Relaxed structures from a DFT study of SiI4 adsorbed on Ru/Si-terminated CsCl-type RuSi(110)

They can include metastable forms and reference structures, such as a clean host or a free molecule. Learned potentials proposed many of the starting structures, and made any amorphous part.

A slab (I4Ru32Si33), relaxed in rev-vdW-DF2 with the first 32 atoms held:
69
Lattice="10.1525 0 0 -3.3842 9.5719 0 0 0 25" pbc="T T F"
Ru 0.846 1.196 6
Si 3.384 1.196 6
Ru 5.922 1.196 6
Si 8.46 1.196 6
Si 0 3.59 6
Ru 2.538 3.59 6
Si 5.076 3.59 6
Ru 7.614 3.59 6
Ru -0.846 5.982 6
Si 1.692 5.982 6
Ru 4.23 5.982 6
Si 6.768 5.982 6
Si -1.692 8.375 6
Ru 0.846 8.375 6
Si 3.384 8.375 6
Ru 5.922 8.375 6
Si 0 0 8.072
Ru 2.538 0 8.072
Si 5.076 0 8.072
Ru 7.614 0 8.072
Ru -0.846 2.393 8.072
Si 1.692 2.393 8.072
Ru 4.23 2.393 8.072
Si 6.768 2.393 8.072
Si -1.692 4.786 8.072
Ru 0.846 4.786 8.072
Si 3.384 4.786 8.072
Ru 5.922 4.786 8.072
Ru -2.538 7.179 8.072
Si 0 7.179 8.072
Ru 2.538 7.179 8.072
Si 5.076 7.179 8.072
Ru 0.843 1.197 10.088
Ru 5.952 1.172 10.12
Ru 2.537 3.592 10.088
Ru 7.609 3.593 10.087
Ru -0.85 5.986 10.088
Ru 4.207 6.002 10.113
Ru 0.879 8.356 10.119
Ru 5.897 8.391 10.113
Si 3.382 1.198 10.183
Si 8.467 1.204 10.192
Si -0.001 3.59 10.168
Si 5.074 3.589 10.177
Si 1.687 5.974 10.192
Si 6.771 5.981 10.181
Si -1.692 8.378 10.177
Si 3.384 8.376 10.22
Ru -0.843 2.414 12.124
Ru 4.234 2.389 12.123
Ru 0.829 4.775 12.124
Ru 5.912 4.785 12.124
Ru -2.539 7.188 12.125
Ru -0.841 9.571 12.123
Si 0.045 0.014 12.223
Si 5.063 0.01 12.239
Ru 7.644 0.009 12.221
Si 6.758 2.436 12.219
Si 3.385 4.739 12.224
Si -0.043 7.174 12.22
Ru 2.538 7.15 12.222
Si 5.088 7.171 12.204
Si 1.701 2.387 12.31
Si 8.455 4.791 12.281
I 7.852 0.571 14.939
I 2.089 6.774 14.942
I 6.085 6.482 15.783
Si 4.079 7.894 16.139
I 3.568 8.263 18.535

A slab (I4Ru32Si33), relaxed in rev-vdW-DF2 with the first 32 atoms held:
69
Lattice="10.1525 0 0 -3.3842 9.5719 0 0 0 25" pbc="T T F"
Ru 0.846 1.196 6
Si 3.384 1.196 6
Ru 5.922 1.196 6
Si 8.46 1.196 6
Si 0 3.59 6
Ru 2.538 3.59 6
Si 5.076 3.59 6
Ru 7.614 3.59 6
Ru -0.846 5.982 6
Si 1.692 5.982 6
Ru 4.23 5.982 6
Si 6.768 5.982 6
Si -1.692 8.375 6
Ru 0.846 8.375 6
Si 3.384 8.375 6
Ru 5.922 8.375 6
Si 0 0 8.072
Ru 2.538 0 8.072
Si 5.076 0 8.072
Ru 7.614 0 8.072
Ru -0.846 2.393 8.072
Si 1.692 2.393 8.072
Ru 4.23 2.393 8.072
Si 6.768 2.393 8.072
Si -1.692 4.786 8.072
Ru 0.846 4.786 8.072
Si 3.384 4.786 8.072
Ru 5.922 4.786 8.072
Ru -2.538 7.179 8.072
Si 0 7.179 8.072
Ru 2.538 7.179 8.072
Si 5.076 7.179 8.072
Ru 0.825 1.206 10.116
Ru 5.912 1.209 10.113
Ru 2.544 3.599 10.091
Ru 7.621 3.585 10.126
Ru -0.853 5.989 10.087
Ru 4.276 5.952 10.114
Ru 0.821 8.387 10.095
Ru 5.932 8.373 10.088
Si 3.384 1.196 10.174
Si 8.445 1.189 10.206
Si -0.008 3.604 10.184
Si 5.085 3.583 10.223
Si 1.689 5.989 10.168
Si 6.773 5.981 10.191
Si -1.699 8.362 10.181
Si 3.385 8.364 10.164
Si 1.652 2.45 12.134
Ru 0.84 4.832 12.12
Ru -2.535 7.184 12.133
Ru 2.545 7.159 12.105
Ru 4.233 9.523 12.124
Ru 2.559 0.031 12.165
Ru -0.836 2.386 12.22
Ru 4.164 2.375 12.162
Si -1.671 4.802 12.159
Ru 5.951 4.771 12.231
Si 1.728 9.518 12.208
Si 6.767 9.543 12.207
Si 3.371 4.792 12.262
Si 0.016 7.213 12.305
Si 5.051 7.159 12.261
Si 6.692 2.28 12.409
I 3.165 1.248 14.625
Si 6.881 2.394 14.882
I -0.663 2.556 14.965
I 6.04 4.907 15.009
I 6.357 1.282 17.074

A slab (I4Ru32Si33), relaxed in rev-vdW-DF2 with the first 32 atoms held:
69
Lattice="10.1525 0 0 -3.3842 9.5719 0 0 0 25" pbc="T T F"
Ru 0.846 1.196 6
Si 3.384 1.196 6
Ru 5.922 1.196 6
Si 8.46 1.196 6
Si 0 3.59 6
Ru 2.538 3.59 6
Si 5.076 3.59 6
Ru 7.614 3.59 6
Ru -0.846 5.982 6
Si 1.692 5.982 6
Ru 4.23 5.982 6
Si 6.768 5.982 6
Si -1.692 8.375 6
Ru 0.846 8.375 6
Si 3.384 8.375 6
Ru 5.922 8.375 6
Si 0 0 8.072
Ru 2.538 0 8.072
Si 5.076 0 8.072
Ru 7.614 0 8.072
Ru -0.846 2.393 8.072
Si 1.692 2.393 8.072
Ru 4.23 2.393 8.072
Si 6.768 2.393 8.072
Si -1.692 4.786 8.072
Ru 0.846 4.786 8.072
Si 3.384 4.786 8.072
Ru 5.922 4.786 8.072
Ru -2.538 7.179 8.072
Si 0 7.179 8.072
Ru 2.538 7.179 8.072
Si 5.076 7.179 8.072
Ru 0.849 1.201 10.086
Ru 5.878 1.233 10.119
Ru 2.54 3.593 10.146
Ru 7.616 3.593 10.096
Ru -0.797 5.952 10.119
Ru 4.229 5.98 10.092
Ru 0.848 8.378 10.096
Ru 5.922 8.375 10.076
Si 3.377 1.187 10.201
Si 8.459 1.192 10.171
Si -0.007 3.58 10.201
Si 5.086 3.603 10.198
Si 1.701 5.996 10.198
Si 6.77 5.987 10.171
Si -1.696 8.372 10.171
Si 3.388 8.379 10.171
Ru 7.607 0.006 12.109
Ru 9.289 2.361 12.127
Ru 5.939 4.811 12.129
Ru -2.531 7.173 12.109
Ru 2.557 7.202 12.128
Ru -0.87 9.545 12.127
Si 1.653 2.339 12.163
Ru 4.21 2.396 12.235
Si 6.775 2.393 12.244
Ru 0.856 4.769 12.236
Si 3.418 4.833 12.177
Si 8.447 4.788 12.243
Si -0.002 7.186 12.243
Si 1.699 9.559 12.242
Si 5.108 7.224 12.301
Si 6.739 9.531 12.336
I 4.104 2.167 14.971
I 0.688 4.614 14.975
I 4.384 6.155 15.99
Si 2.946 4.157 16.113
I 2.457 3.481 18.443

A slab (I4Ru32Si33), relaxed in rev-vdW-DF2 with the first 32 atoms held:
69
Lattice="10.1525 0 0 -3.3842 9.5719 0 0 0 25" pbc="T T F"
Ru 0.846 1.196 6
Si 3.384 1.196 6
Ru 5.922 1.196 6
Si 8.46 1.196 6
Si 0 3.59 6
Ru 2.538 3.59 6
Si 5.076 3.59 6
Ru 7.614 3.59 6
Ru -0.846 5.982 6
Si 1.692 5.982 6
Ru 4.23 5.982 6
Si 6.768 5.982 6
Si -1.692 8.375 6
Ru 0.846 8.375 6
Si 3.384 8.375 6
Ru 5.922 8.375 6
Si 0 0 8.072
Ru 2.538 0 8.072
Si 5.076 0 8.072
Ru 7.614 0 8.072
Ru -0.846 2.393 8.072
Si 1.692 2.393 8.072
Ru 4.23 2.393 8.072
Si 6.768 2.393 8.072
Si -1.692 4.786 8.072
Ru 0.846 4.786 8.072
Si 3.384 4.786 8.072
Ru 5.922 4.786 8.072
Ru -2.538 7.179 8.072
Si 0 7.179 8.072
Ru 2.538 7.179 8.072
Si 5.076 7.179 8.072
Ru 0.848 1.2 10.096
Ru 5.925 1.2 10.146
Ru 2.587 3.56 10.119
Ru 7.613 3.587 10.092
Ru -0.846 5.982 10.076
Ru 4.233 5.985 10.096
Ru 0.849 8.38 10.086
Ru 5.878 8.412 10.119
Si 3.378 1.187 10.201
Si 8.47 1.21 10.198
Si 0.002 3.595 10.171
Si 5.085 3.603 10.198
Si 1.688 5.979 10.171
Si 6.772 5.986 10.171
Si -1.694 8.37 10.171
Si 3.377 8.366 10.201
Ru -0.83 2.419 12.128
Ru 0.854 4.781 12.109
Ru 5.941 4.81 12.128
Ru 2.514 7.152 12.127
Ru 7.607 7.184 12.109
Ru -0.863 9.54 12.127
Si 0.007 0.001 12.244
Ru 7.595 0.004 12.235
Si 1.678 2.395 12.242
Ru 4.24 2.376 12.235
Si 6.802 2.441 12.177
Si 3.382 4.793 12.244
Si 5.083 7.166 12.243
Si 1.653 9.517 12.163
Si -1.661 4.831 12.3
Si -0.029 7.138 12.336
I 4.066 2.209 14.973
I 4.114 9.359 14.973
I 7.746 3.783 15.985
Si 6.328 1.772 16.112
I 5.848 1.094 18.443

A slab (I4Ru32Si33), relaxed in rev-vdW-DF2 with the first 32 atoms held:
69
Lattice="10.1525 0 0 -3.3842 9.5719 0 0 0 25" pbc="T T F"
Ru 0.846 1.196 6
Si 3.384 1.196 6
Ru 5.922 1.196 6
Si 8.46 1.196 6
Si 0 3.59 6
Ru 2.538 3.59 6
Si 5.076 3.59 6
Ru 7.614 3.59 6
Ru -0.846 5.982 6
Si 1.692 5.982 6
Ru 4.23 5.982 6
Si 6.768 5.982 6
Si -1.692 8.375 6
Ru 0.846 8.375 6
Si 3.384 8.375 6
Ru 5.922 8.375 6
Si 0 0 8.072
Ru 2.538 0 8.072
Si 5.076 0 8.072
Ru 7.614 0 8.072
Ru -0.846 2.393 8.072
Si 1.692 2.393 8.072
Ru 4.23 2.393 8.072
Si 6.768 2.393 8.072
Si -1.692 4.786 8.072
Ru 0.846 4.786 8.072
Si 3.384 4.786 8.072
Ru 5.922 4.786 8.072
Ru -2.538 7.179 8.072
Si 0 7.179 8.072
Ru 2.538 7.179 8.072
Si 5.076 7.179 8.072
Ru 0.852 1.185 10.132
Ru 5.932 1.189 10.101
Ru 2.532 3.589 10.079
Ru 7.624 3.583 10.101
Ru -0.865 5.996 10.106
Ru 4.228 5.988 10.079
Ru 0.828 8.387 10.105
Ru 5.935 8.372 10.132
Si 3.383 1.205 10.174
Si 8.473 1.188 10.194
Si 0.005 3.589 10.198
Si 5.052 3.607 10.166
Si 1.694 5.981 10.165
Si 6.759 5.981 10.175
Si -1.689 8.373 10.231
Si 3.387 8.37 10.197
Ru 4.213 2.409 12.116
Ru 0.872 4.809 12.125
Ru 5.901 4.798 12.116
Ru 2.525 7.146 12.124
Ru 2.594 0.015 12.199
Ru 7.648 0.038 12.186
Si 1.655 2.421 12.192
Ru 9.28 2.35 12.186
Si 6.685 2.454 12.173
Si -1.649 4.753 12.184
Ru 7.619 7.123 12.201
Si 5.037 7.204 12.193
Si 1.738 9.542 12.181
Si 3.392 4.78 12.33
Si 0.018 7.165 12.276
Si -3.337 9.541 12.387
I 7.964 1.537 14.6
I 2.96 0.42 14.911
I 7.369 6.663 14.918
Si -3.009 9.322 15.073
I 0.021 0.01 17.583
